Relaxed crystal structures

VO2 (P-3m1), relaxed in r2SCAN:
{"group": "P-3m1", "cell": {"a": 2.879, "c": 4.704}, "sites": [["V", "1a", 0, 0, 0], ["O", "2d", "1/3", "2/3", 0.2071]]}

VO2 (C2/m), relaxed in r2SCAN:
{"group": "C2/m", "cell": {"a": 13.675, "b": 2.978, "c": 4.558, "beta": 88.27}, "sites": [["V", "2a", 0, 0, 0], ["V", "4i", 0.6587, 0, 0.4816], ["O", "4i", 0.0983, 0, 0.2899], ["O", "4i", 0.5636, 0, 0.7978], ["O", "4i", 0.2243, 0, 0.7032]]}
